Relaxed structures from a DFT study of W on Al's site paired with one Al vacancy in Al5W (P6322)

They can include metastable forms and reference structures, such as a clean host or a free molecule. Learned potentials proposed many of the starting structures, and made any amorphous part.

A periodic cell (Al178W37), relaxed in r2SCAN:
215
Lattice="7.3038 -12.6506 0 -7.3038 -12.6506 0 0 0 -17.6674" pbc="T T T"
Al -1.612 -19.662 -17.664
Al 0.818 -18.284 -17.663
Al -1.638 -16.866 -17.656
Al -4.042 -15.446 -17.658
Al 0.823 -15.446 -17.659
Al -1.612 -14.072 -17.658
Al -4.075 -12.651 -17.664
Al 0.797 -12.647 -17.663
Al 3.253 -5.636 -17.662
W 0.006 -22.487 -15.464
Al -2.431 -21.079 -15.456
Al 0.003 -19.674 -15.46
W -2.427 -18.27 -15.453
W 2.438 -18.271 -15.464
Al -4.857 -16.861 -15.45
Al 2.441 -15.455 -15.464
W -4.859 -14.055 -15.455
W 4.879 -14.05 -15.462
Al -7.295 -12.649 -15.455
Al -4.863 -11.245 -15.458
Al 0.004 -11.242 -15.466
Al 4.873 -11.245 -15.461
W -2.433 -9.839 -15.463
W 2.441 -9.831 -15.468
Al -4.865 -8.434 -15.463
Al 0.008 -8.427 -15.46
Al -2.428 -7.026 -15.469
Al 2.443 -7.024 -15.456
W 0.013 -5.617 -15.468
Al -2.424 -4.215 -15.462
Al 0.009 -2.806 -15.459
Al 0.002 -16.858 -15.436
Al -2.416 -15.461 -15.436
W 0.009 -14.054 -15.45
Al -2.427 -12.65 -15.449
Al 2.442 -12.647 -15.449
Al -0.809 -23.88 -13.257
Al -0.788 -21.089 -13.252
Al 1.625 -19.669 -13.259
Al 1.661 -16.867 -13.259
Al 4.075 -15.44 -13.267
Al 1.628 -11.214 -13.265
Al -5.681 -9.857 -13.254
Al -0.817 -9.836 -13.265
Al 4.056 -9.846 -13.258
Al -3.221 -8.431 -13.26
Al -0.806 -7.005 -13.257
Al -3.244 -5.627 -13.26
Al -0.781 -4.216 -13.254
Al -3.24 -19.651 -13.243
Al -0.809 -18.281 -13.238
Al -3.205 -16.855 -13.23
Al -5.684 -15.439 -13.245
Al -0.769 -15.411 -13.189
Al -3.232 -14.074 -13.229
Al 6.489 -14.059 -13.244
Al 1.624 -14.044 -13.236
Al -5.647 -12.655 -13.246
Al -0.774 -12.656 -13.238
Al 4.067 -12.652 -13.236
Al -3.235 -11.234 -13.244
Al 1.646 -8.429 -13.248
Al 1.629 -5.628 -13.246
W 0.011 -19.697 -11.054
Al 2.456 -18.286 -11.069
W 2.489 -15.462 -11.126
W -0.011 -11.185 -11.12
W 4.899 -11.227 -11.064
W -2.424 -7.029 -11.059
Al -2.431 -4.21 -11.053
Al 0.007 -22.495 -11.045
Al -2.427 -21.083 -11.042
Al -2.403 -18.263 -11.023
Al -4.854 -16.853 -11.025
Al 0.061 -16.863 -11.026
W -2.392 -15.46 -10.994
Al -4.849 -14.054 -11.031
Al 4.837 -14.037 -11.034
Al -2.38 -12.649 -11.034
Al 2.417 -12.591 -10.993
W -4.856 -11.253 -11.044
Al -2.421 -9.839 -11.049
Al 2.439 -9.836 -11.046
Al -4.855 -8.447 -11.047
Al 0.013 -8.431 -11.037
W 2.452 -7.013 -11.04
Al 0.01 -5.617 -11.044
W 0.003 -2.803 -11.04
Al 0.002 -0.004 -11.04
Al 0.142 -13.959 -10.86
Al 3.252 -19.649 -8.859
Al 0.813 -18.29 -8.864
Al 3.168 -16.828 -8.882
Al 5.627 -15.417 -8.853
Al -1.523 -11.254 -8.852
Al 0.838 -9.983 -8.855
Al -1.62 -5.634 -8.851
Al 0.8 -21.09 -8.848
Al -1.625 -19.671 -8.831
Al -1.653 -16.866 -8.77
Al -4.025 -15.432 -8.815
Al 3.058 -14.072 -8.844
Al -1.522 -13.995 -8.806
Al 5.635 -12.658 -8.84
Al -4.051 -12.648 -8.832
Al 3.246 -11.27 -8.839
Al -6.483 -11.234 -8.84
Al -4.021 -9.872 -8.842
Al 5.681 -9.867 -8.838
Al 3.215 -8.452 -8.838
Al -1.63 -8.44 -8.845
Al 0.814 -7.03 -8.837
Al 3.243 -5.641 -8.819
Al 0.781 -4.211 -8.833
Al 0.821 -1.421 -8.835
W 0.664 -15.522 -8.673
W 2.412 -18.249 -6.657
Al 4.848 -16.856 -6.654
Al 2.38 -12.646 -6.684
Al 0.018 -11.319 -6.671
Al -0.003 -8.471 -6.659
W -0.003 -22.48 -6.634
Al -0.018 -19.683 -6.633
W -2.48 -18.294 -6.595
Al -0.073 -16.93 -6.579
Al -2.474 -15.459 -6.594
Al 2.441 -15.439 -6.634
W -4.879 -14.053 -6.618
W -0.008 -14.112 -6.558
W 4.863 -14.056 -6.621
Al -2.423 -12.643 -6.627
Al 7.297 -12.646 -6.635
Al 4.854 -11.252 -6.634
Al -4.867 -11.243 -6.632
W 2.425 -9.851 -6.627
W -2.443 -9.837 -6.631
Al -4.865 -8.431 -6.646
Al 4.852 -8.444 -6.63
Al -2.445 -7.027 -6.644
Al 2.411 -7.042 -6.629
W -0.021 -5.621 -6.63
Al 2.408 -4.219 -6.626
Al -0.025 -2.81 -6.635
Al 1.609 -22.503 -4.426
Al -0.804 -21.086 -4.421
Al 1.609 -19.662 -4.43
Al -0.847 -18.309 -4.398
Al 4.038 -18.284 -4.436
Al -3.257 -16.871 -4.402
Al 1.632 -16.852 -4.422
Al -0.836 -15.45 -4.388
Al 4.05 -15.446 -4.415
Al -3.258 -14.065 -4.409
Al 1.628 -14.074 -4.402
Al 6.476 -14.067 -4.42
Al -0.8 -12.652 -4.4
Al -5.667 -12.646 -4.419
Al 4.057 -12.642 -4.433
Al -3.263 -11.227 -4.42
Al 1.605 -11.243 -4.421
Al 6.475 -11.23 -4.426
Al -0.813 -9.875 -4.447
Al 4.04 -9.859 -4.418
Al -3.228 -8.437 -4.427
Al 1.625 -8.441 -4.424
Al -0.833 -7.026 -4.438
Al 4.026 -7.028 -4.413
Al 1.603 -5.643 -4.423
Al -0.808 -4.219 -4.425
Al 1.597 -2.794 -4.416
Al -0.001 -22.49 -2.214
Al 2.432 -21.082 -2.217
W -0.006 -19.678 -2.21
Al -2.444 -18.275 -2.196
Al 2.429 -18.27 -2.215
Al -0.003 -16.87 -2.197
Al 4.863 -16.868 -2.211
W -2.44 -15.467 -2.2
W 2.432 -15.463 -2.205
Al -4.875 -14.058 -2.205
Al 0.002 -14.054 -2.196
Al 4.864 -14.05 -2.209
Al -2.439 -12.649 -2.201
Al 2.433 -12.647 -2.212
Al 7.301 -12.648 -2.212
W -4.873 -11.242 -2.21
W -0.006 -11.241 -2.205
W 4.869 -11.242 -2.211
Al -2.435 -9.837 -2.216
Al 2.428 -9.839 -2.211
Al -0.009 -8.434 -2.222
Al 4.866 -8.436 -2.209
W -2.44 -7.024 -2.22
W 2.429 -7.028 -2.209
Al -0.007 -5.625 -2.216
Al 2.423 -4.216 -2.206
W -0.008 -2.81 -2.211
Al -1.614 -22.503 -0.001
Al 0.795 -21.082 -0.003
Al 3.255 -19.661 -0.006
Al 3.228 -16.865 -0.001
Al 5.69 -15.442 -0.003
Al -6.482 -14.071 0.001
Al 3.256 -14.067 -0.001
Al 5.666 -12.647 -0.001
Al -6.482 -11.227 -0.001
Al -1.613 -11.228 0
Al 3.256 -11.228 -0.002
Al -4.048 -9.854 -0.004
Al 0.819 -9.85 -0.005
Al -1.64 -8.432 -0.007
Al 3.23 -8.43 -0.003
Al 0.822 -7.012 -0.004
Al -1.612 -5.636 -0.006
Al 0.794 -4.213 0

A periodic cell (Al178W37), relaxed in r2SCAN:
215
Lattice="7.3038 -12.6506 0 -7.3038 -12.6506 0 0 0 -17.6674" pbc="T T T"
Al -1.61 -19.663 -17.665
Al -4.045 -18.288 -17.663
Al -4.04 -15.448 -17.659
Al -6.48 -14.071 -17.664
Al -1.603 -14.075 -17.664
Al -4.072 -12.653 -17.663
Al -1.61 -11.226 -17.665
W 0.009 -22.491 -15.463
Al -2.429 -21.084 -15.458
Al 0.007 -19.677 -15.463
W -2.426 -18.275 -15.454
W 2.442 -18.273 -15.466
Al -4.858 -16.867 -15.453
Al 0.011 -16.866 -15.451
Al 2.447 -15.463 -15.474
W -4.856 -14.057 -15.453
W 0.016 -14.059 -15.456
W 4.878 -14.056 -15.464
Al -7.296 -12.652 -15.457
Al -2.422 -12.657 -15.456
Al 2.446 -12.652 -15.458
Al -4.862 -11.249 -15.458
Al 0.012 -11.249 -15.458
Al 4.876 -11.248 -15.463
W -2.427 -9.844 -15.458
W 2.441 -9.837 -15.462
Al -4.86 -8.434 -15.463
Al 0.009 -8.434 -15.459
Al -2.427 -7.026 -15.468
Al 2.443 -7.029 -15.455
W 0.014 -5.624 -15.464
Al -2.425 -4.22 -15.462
Al 0.006 -2.813 -15.458
Al -2.417 -15.466 -15.445
Al -0.809 -23.883 -13.255
Al -0.786 -21.091 -13.256
Al 1.629 -19.672 -13.258
Al 1.66 -16.874 -13.258
Al 4.081 -15.452 -13.261
Al 1.636 -14.064 -13.25
Al -3.242 -11.237 -13.25
Al -5.68 -9.859 -13.254
Al -0.808 -9.858 -13.251
Al 4.058 -9.858 -13.257
Al -3.216 -8.438 -13.258
Al -0.809 -7.014 -13.256
Al -3.241 -5.628 -13.25
Al -3.24 -19.658 -13.243
Al -0.805 -18.288 -13.243
Al -3.209 -16.863 -13.234
Al -5.688 -15.445 -13.246
Al -0.78 -15.448 -13.227
Al -3.234 -14.086 -13.233
Al -5.651 -12.66 -13.245
Al -0.77 -12.662 -13.238
Al 4.082 -12.66 -13.245
Al 1.634 -11.236 -13.244
Al 1.654 -8.438 -13.246
Al 1.622 -5.637 -13.244
Al -0.791 -4.224 -13.246
Al -0.813 -1.417 -13.244
W 0.008 -19.707 -11.061
Al 2.46 -18.282 -11.055
W 2.5 -15.468 -11.127
W 4.888 -11.237 -11.054
W -2.418 -7.041 -11.055
Al 0.01 -22.498 -11.048
Al -2.429 -21.089 -11.046
Al -2.402 -18.273 -11.026
Al -4.863 -16.867 -11.031
Al 0.068 -16.888 -11.01
Al 4.851 -16.869 -11.011
W -2.379 -15.469 -10.994
Al -4.858 -14.061 -11.032
Al 0.073 -14.066 -10.986
Al 4.845 -14.054 -11.022
Al -2.408 -12.652 -11.04
Al 2.474 -12.669 -11.006
W -4.852 -11.255 -11.047
W 0.01 -11.242 -11.044
Al 2.45 -9.851 -11.039
Al -2.423 -9.845 -11.044
Al -4.857 -8.444 -11.05
Al 0.012 -8.435 -11.041
W 2.446 -7.022 -11.036
Al -0.003 -5.618 -11.04
W 0.001 -2.806 -11.038
Al 0.001 -0.005 -11.036
Al 3.244 -19.646 -8.859
Al 0.802 -18.287 -8.853
Al 0.817 -23.879 -8.842
Al -1.613 -22.505 -8.842
Al 0.799 -21.078 -8.847
Al -1.624 -19.675 -8.832
Al -1.669 -16.89 -8.766
Al 3.065 -16.808 -8.81
Al -4.062 -15.454 -8.823
Al 5.623 -15.421 -8.831
Al -1.672 -14.032 -8.802
Al 0.788 -12.682 -8.833
Al -4.092 -12.64 -8.828
Al 5.641 -12.646 -8.843
Al 3.253 -11.279 -8.82
Al -1.604 -11.224 -8.825
Al -4.047 -9.853 -8.837
Al 0.832 -9.861 -8.837
Al -1.645 -8.423 -8.834
Al 3.223 -8.443 -8.832
Al 0.803 -7.003 -8.835
Al -1.649 -5.619 -8.831
Al 3.24 -5.645 -8.82
Al 0.765 -4.209 -8.831
Al 0.803 -1.42 -8.827
W 0.56 -15.477 -8.715
Al 3.071 -14.177 -8.702
Al 4.735 -16.787 -6.664
Al 0.001 -25.292 -6.633
W 0 -22.477 -6.633
Al 2.432 -21.072 -6.639
Al -0.019 -19.683 -6.633
W -2.479 -18.294 -6.596
W 2.404 -18.326 -6.647
Al -0.022 -16.904 -6.592
Al -2.465 -15.476 -6.592
W -4.864 -14.057 -6.62
W -0.028 -14.05 -6.608
W 4.946 -13.987 -6.626
Al 2.45 -12.699 -6.589
Al -2.438 -12.634 -6.604
Al -4.871 -11.235 -6.627
Al 0.009 -11.244 -6.63
Al 4.873 -11.235 -6.63
W -2.438 -9.832 -6.626
W 2.431 -9.841 -6.621
Al -0.014 -8.432 -6.631
Al 4.856 -8.44 -6.625
Al -2.456 -7.014 -6.638
Al 2.411 -7.035 -6.625
W -0.032 -5.612 -6.629
Al 2.404 -4.221 -6.621
Al -0.024 -2.805 -6.63
Al 4.028 -18.267 -4.453
Al 1.656 -16.819 -4.506
Al 4.01 -15.422 -4.506
Al 1.63 -14.087 -4.462
Al 1.611 -22.499 -4.42
Al -0.803 -21.085 -4.418
Al 1.602 -19.664 -4.424
Al -0.835 -18.301 -4.413
Al -3.25 -16.871 -4.402
Al -0.829 -15.43 -4.406
Al -3.255 -14.066 -4.404
Al -5.661 -12.645 -4.416
Al -0.799 -12.633 -4.404
Al 4.088 -12.646 -4.421
Al -3.262 -11.214 -4.411
Al 1.606 -11.236 -4.419
Al 6.482 -11.232 -4.423
Al 4.043 -9.859 -4.412
Al -0.826 -9.845 -4.416
Al -3.239 -8.42 -4.426
Al 1.628 -8.437 -4.416
Al -0.841 -7 -4.427
Al 4.028 -7.024 -4.412
Al 1.595 -5.636 -4.419
Al -0.828 -4.196 -4.442
Al 1.602 -2.794 -4.414
Al -0.81 -1.415 -4.415
Al 4.857 -16.848 -2.256
Al 0 -22.49 -2.211
Al 2.432 -21.078 -2.216
W -0.007 -19.679 -2.21
Al -2.435 -18.274 -2.199
Al 2.425 -18.259 -2.232
Al 0.012 -16.868 -2.233
W -2.434 -15.465 -2.204
W 2.43 -15.458 -2.24
Al -4.87 -14.057 -2.202
Al 4.868 -14.062 -2.223
Al 0.008 -14.049 -2.212
Al 2.43 -12.655 -2.236
Al -7.301 -12.649 -2.211
Al -2.435 -12.645 -2.199
W -4.868 -11.242 -2.204
W -0.005 -11.232 -2.202
W 4.872 -11.243 -2.208
Al -2.439 -9.831 -2.207
Al 2.431 -9.839 -2.207
Al -0.005 -8.422 -2.211
Al 4.867 -8.435 -2.209
W -2.443 -7.019 -2.221
W 2.431 -7.026 -2.207
Al -0.011 -5.611 -2.217
Al 2.428 -4.216 -2.205
W 0.003 -2.808 -2.206
Al -1.612 -22.506 0
Al 0.798 -21.084 -0.003
Al 3.254 -19.656 -0.011
Al 0.822 -18.285 -0.008
Al -1.629 -16.869 0.001
Al 3.235 -16.866 -0.02
Al 0.826 -15.448 -0.011
Al 3.258 -14.069 -0.016
Al 5.667 -12.655 -0.006
Al 0.801 -12.648 -0.003
Al -6.481 -11.228 -0.001
Al 3.256 -11.232 -0.006
Al -4.047 -9.854 0
Al 0.822 -9.852 0
Al -1.641 -8.428 -0.003
Al 3.231 -8.433 0
Al 0.823 -7.008 -0.002
Al -1.615 -5.628 -0.014
Al 0.796 -4.215 0.001
Al -1.613 -2.798 -0.009
